Tetragonal Y2PBr2Cl from first principles

This crystal was derived from Y2PCl3 (P4/mmm; itself a randomly generated crystal) by replacing 66.7% of the Cl by Br in an ordered pattern.

Method
PBEsol: plane-wave DFT (Quantum ESPRESSO), gave the structure
MACE-MPA-0: machine-learned potential, relaxed for itself

Computing times, on virtual CPUs of a shared server
Method | k-points | One run
PBEsol (Quantum ESPRESSO) | 7×7×7 | 3.1 min on 2 CPUs
MACE-MPA-0 | n/a | under 1 s on 1 CPU
One run is the wall time to compute the 6-atom cell from scratch, at fixed geometry with those k-points, plus any analysis of its bands, orbitals and charges, which differs between methods.

The density of states is a broadened average over interpolated bands, and can be 20% or more from the value at the Fermi level itself. The orbitals' densities at the program's own Fermi level add up to more than the PBEsol density of states. Two such values in three are over 10% too low, and some by half. The formation energy's elemental references include the Br2 molecule and orthorhombic P.

Structure
The crystal is tetragonal (P4/mmm). Its primitive cell in fractional coordinates:
a, b, c = 5.477, 5.477, 5.522 Å; α, β, γ = 90°, 90°, 90°
P 0.5 0.5 0
Br 0 0.5 0.5
Br 0.5 0 0.5
Cl 0 0 0
Y 0.5 0 0
Y 0 0.5 0

Properties
Property | Method and value
Formation energy (eV/atom) | PBEsol gives −1.672, MACE-MPA-0 gives −1.704
Volume per atom (Å³) | PBEsol gives 27.61, MACE-MPA-0 gives 29.35
Bulk modulus (GPa) | MACE-MPA-0 gives 49
Density of states within 0.4 eV of E_F (states/eV per atom) | PBEsol gives 0.24

It has no band gap in PBEsol, and the states at the Fermi level are mainly P p and Y d.

Stability
At 0 K, MACE-MPA-0 finds a vibration that is very soft or unstable. Its PBEsol energy of mixing from Y2PCl3 and Y2PBr3 in the P4/mmm structure is −17 meV/atom.